Relaxed structures: Fm-3m HfC(100) on P6422 TaSi2(10-10)

6 cells of HfC(100) on 2 of TaSi2(10-10), with [011] along [0001]; the film is strained by +0.0% and −3.0% in the plane and +0.7% along its normal. The learned potential PET-MAD placed the film on the substrate, for up to three pairs of terminations. DFT then relaxed up to 6 Å on each side of the interface, with the rest of the substrate held and the rest of the film rigid, and the same atoms of each slab alone.

The interface (30 C, 30 Hf, 36 Si and 18 Ta atoms), relaxed in r2SCAN+rVV10:
114
Lattice="0 6.5525 0 -9.5344 0 0 0 0 35.84" pbc="T T F"
Si -8.162 2.404 6.639
Si -3.395 2.404 6.639
Si -6.132 6.343 6.643
Si -1.365 6.343 6.643
Si -4.768 4.369 7.066
Si -0.001 4.369 7.066
Ta -8.403 0.007 7.793
Ta -3.635 0.007 7.793
Ta -5.897 2.18 7.797
Ta -1.13 2.18 7.797
Si -7.15 4.37 8.418
Si -2.383 4.37 8.418
Si -6.037 0.018 9.224
Si -1.27 0.018 9.224
Si -8.261 2.169 9.223
Si -3.494 2.169 9.223
Ta -4.77 4.369 9.842
Ta -0.003 4.369 9.842
Si -6.005 2.205 10.498
Si -1.238 2.205 10.498
Si -8.296 6.534 10.495
Si -3.529 6.534 10.495
Si -7.152 4.369 11.112
Si -2.385 4.369 11.112
Ta -5.959 0 11.876
Ta -1.192 0 11.876
Ta -8.343 2.184 11.876
Ta -3.575 2.184 11.876
Si -4.767 4.369 12.609
Si -0.001 4.367 12.609
Si -8.393 0.015 13.313
Si -3.645 0.011 13.323
Si -5.908 2.168 13.315
Si -1.122 2.173 13.323
Ta -7.151 4.369 13.889
Ta -2.383 4.368 13.931
Si -3.651 2.2 14.608
Si -1.117 6.536 14.608
Si -8.364 2.188 14.674
Si -5.937 6.549 14.676
Si -9.523 4.327 15.166
Si -4.778 4.408 15.167
Ta -5.929 2.222 15.998
Ta -8.373 6.513 15.993
Ta -3.573 0.028 16.055
Ta -1.191 2.155 16.055
Si -7.146 4.372 16.668
Si -2.381 4.369 16.737
Si -3.593 2.325 17.367
Si -1.169 6.412 17.369
Ta -9.374 4.298 17.832
Ta -4.919 4.439 17.834
Si -5.403 0.643 18.006
Si -8.882 1.541 18
C -8.74 1.109 19.903
C -5.541 1.072 19.907
Hf -7.13 2.745 19.947
C -5.512 4.345 19.893
C -8.77 4.388 19.891
Hf -7.152 5.988 19.948
C -2.373 4.366 20.035
C -2.373 1.09 20.081
Hf -3.918 2.697 20.112
Hf -0.853 2.707 20.121
Hf -3.893 6.026 20.122
Hf -0.828 6.037 20.113
C -7.137 2.73 22.224
C -7.143 6.003 22.225
Hf -8.72 1.097 22.318
Hf -5.561 1.084 22.317
C -3.976 2.726 22.337
C -0.773 2.729 22.322
Hf -8.724 4.369 22.324
Hf -5.556 4.364 22.324
C -3.972 6.003 22.322
C -0.77 6.007 22.337
Hf -2.373 1.09 22.39
Hf -2.373 4.367 22.38
C -8.729 1.09 24.648
C -5.551 1.09 24.648
C -2.373 1.09 24.648
Hf -7.14 2.728 24.648
Hf -3.962 2.728 24.648
Hf -0.783 2.728 24.648
C -8.729 4.367 24.648
C -5.551 4.367 24.648
C -2.373 4.367 24.648
Hf -7.14 6.005 24.648
Hf -3.962 6.005 24.648
Hf -0.783 6.005 24.648
Hf -8.728 1.091 26.934
Hf -5.55 1.091 26.934
Hf -2.372 1.091 26.934
Hf -8.728 4.367 26.934
Hf -5.55 4.367 26.934
Hf -2.372 4.367 26.934
C -7.142 2.726 26.992
C -3.964 2.726 26.992
C -0.786 2.726 26.992
C -7.142 6.002 26.992
C -3.964 6.002 26.992
C -0.786 6.002 26.992
Hf -7.141 2.728 29.206
Hf -3.962 2.728 29.206
Hf -0.784 2.728 29.206
Hf -7.141 6.004 29.206
Hf -3.962 6.004 29.206
Hf -0.784 6.004 29.206
C -8.73 1.087 29.292
C -5.552 1.087 29.292
C -2.374 1.087 29.292
C -8.73 4.364 29.292
C -5.552 4.364 29.292
C -2.374 4.364 29.292

The strained slab of Fm-3m HfC(100) alone (30 C and 30 Hf atoms), relaxed in r2SCAN+rVV10:
60
Lattice="0 6.5525 0 -9.5344 0 0 0 0 22.4" pbc="T T F"
C -8.722 1.085 6.55
C -5.544 1.085 6.55
C -2.366 1.085 6.55
C -8.722 4.361 6.55
C -5.544 4.361 6.55
C -2.366 4.361 6.55
Hf -7.133 2.725 6.62
Hf -3.955 2.725 6.62
Hf -0.776 2.725 6.62
Hf -7.133 6.001 6.62
Hf -3.955 6.001 6.62
Hf -0.776 6.001 6.62
Hf -8.722 1.086 8.886
Hf -5.544 1.086 8.886
Hf -2.365 1.086 8.886
C -7.133 2.724 8.862
C -3.955 2.724 8.862
C -0.776 2.724 8.862
Hf -8.722 4.362 8.886
Hf -5.544 4.362 8.886
Hf -2.365 4.362 8.886
C -7.133 6 8.862
C -3.955 6 8.862
C -0.776 6 8.862
C -8.722 1.086 11.2
C -5.544 1.086 11.2
C -2.365 1.086 11.2
Hf -7.133 2.724 11.2
Hf -3.955 2.724 11.2
Hf -0.776 2.724 11.2
C -8.722 4.363 11.2
C -5.544 4.363 11.2
C -2.365 4.363 11.2
Hf -7.133 6.001 11.2
Hf -3.955 6.001 11.2
Hf -0.776 6.001 11.2
Hf -8.721 1.087 13.486
Hf -5.543 1.087 13.486
Hf -2.365 1.087 13.486
C -7.135 2.722 13.544
C -3.957 2.722 13.544
C -0.779 2.722 13.544
Hf -8.721 4.363 13.486
Hf -5.543 4.363 13.486
Hf -2.365 4.363 13.486
C -7.135 5.998 13.544
C -3.957 5.998 13.544
C -0.779 5.998 13.544
C -8.723 1.083 15.844
C -5.545 1.083 15.844
C -2.367 1.083 15.844
Hf -7.133 2.724 15.758
Hf -3.955 2.724 15.758
Hf -0.777 2.724 15.758
C -8.723 4.36 15.844
C -5.545 4.36 15.844
C -2.367 4.36 15.844
Hf -7.133 6 15.758
Hf -3.955 6 15.758
Hf -0.777 6 15.758

The interface (30 C, 30 Hf, 36 Si and 18 Ta atoms), relaxed in r2SCAN+rVV10:
114
Lattice="0 6.5525 0 -9.5344 0 0 0 0 35.84" pbc="T T F"
Ta -7.15 4.369 6.761
Ta -2.383 4.369 6.761
Si -6.05 0.061 7.07
Si -1.283 0.061 7.07
Si -8.241 2.124 7.074
Si -3.474 2.124 7.074
Si -9.533 4.371 7.713
Si -4.766 4.371 7.713
Ta -5.968 2.202 8.527
Ta -1.201 2.202 8.527
Ta -8.334 6.541 8.521
Ta -3.567 6.541 8.521
Si -7.15 4.37 9.349
Si -2.383 4.37 9.349
Si -8.304 2.187 9.896
Si -3.537 2.187 9.896
Si -5.997 6.548 9.892
Si -1.23 6.548 9.892
Ta -4.768 4.366 10.603
Ta 0 4.366 10.603
Si -8.283 0.004 11.225
Si -3.516 0.004 11.225
Si -6.018 2.18 11.229
Si -1.251 2.18 11.229
Si -7.151 4.368 11.871
Si -2.384 4.368 11.871
Ta -5.959 0 12.626
Ta -1.192 0 12.626
Ta -8.343 2.184 12.626
Ta -3.575 2.184 12.626
Si -4.767 4.368 13.37
Si 0 4.368 13.411
Si -3.619 0.005 14.017
Si -5.916 2.179 14.018
Si -8.389 0.002 14.086
Si -1.146 2.182 14.088
Ta -7.157 4.353 14.676
Ta -2.377 4.384 14.677
Si -3.661 2.204 15.3
Si -5.873 6.533 15.3
Si -1.081 0.018 15.373
Si -8.453 2.165 15.373
Si -4.768 4.369 15.973
Si 0.001 4.369 16.098
Ta -3.489 0.102 16.643
Ta -6.048 2.083 16.643
Ta -8.348 0.082 16.964
Ta -1.189 2.103 16.955
Si -2.525 4.306 17.306
Si -7.009 4.432 17.303
Si -4.131 2.565 18.122
Si -5.406 6.177 18.122
Si -8.194 2.53 18.159
Si -1.346 6.212 18.16
C -4.716 2.737 19.962
C -1.582 2.712 20.027
Hf -0.005 4.372 20.016
C -7.961 6.033 20.023
C -4.826 6.008 19.963
Hf -6.414 1.121 20.089
Hf -3.128 1.071 20.091
Hf -0.004 1.097 20.095
C -7.962 2.742 20.051
Hf -6.386 4.39 20.104
Hf -3.158 4.355 20.106
C -1.582 6.003 20.052
C -6.358 1.104 22.329
C -3.185 1.089 22.33
C -0.004 1.096 22.342
C -6.363 4.37 22.314
C -3.181 4.375 22.314
C -0.004 4.373 22.298
Hf -7.953 2.738 22.369
Hf -4.76 2.726 22.362
Hf -1.583 2.734 22.38
Hf -7.96 6.011 22.379
Hf -4.784 6.019 22.362
Hf -1.59 6.007 22.37
Hf -6.361 1.096 24.676
Hf -3.183 1.096 24.676
Hf -0.004 1.096 24.676
C -7.95 2.735 24.676
C -4.772 2.735 24.676
C -1.593 2.735 24.676
Hf -6.361 4.373 24.676
Hf -3.183 4.373 24.676
Hf -0.004 4.373 24.676
C -7.95 6.011 24.676
C -4.772 6.011 24.676
C -1.593 6.011 24.676
C -6.363 1.094 27.019
C -3.185 1.094 27.019
C -0.007 1.094 27.019
Hf -7.949 2.735 26.962
Hf -4.771 2.735 26.962
Hf -1.593 2.735 26.962
C -6.363 4.37 27.019
C -3.185 4.37 27.019
C -0.007 4.37 27.019
Hf -7.949 6.011 26.962
Hf -4.771 6.011 26.962
Hf -1.593 6.011 26.962
Hf -6.361 1.096 29.234
Hf -3.183 1.096 29.234
Hf -0.005 1.096 29.234
Hf -6.361 4.372 29.234
Hf -3.183 4.372 29.234
Hf -0.005 4.372 29.234
C -7.951 2.732 29.319
C -4.773 2.732 29.319
C -1.595 2.732 29.319
C -7.951 6.008 29.319
C -4.773 6.008 29.319
C -1.595 6.008 29.319
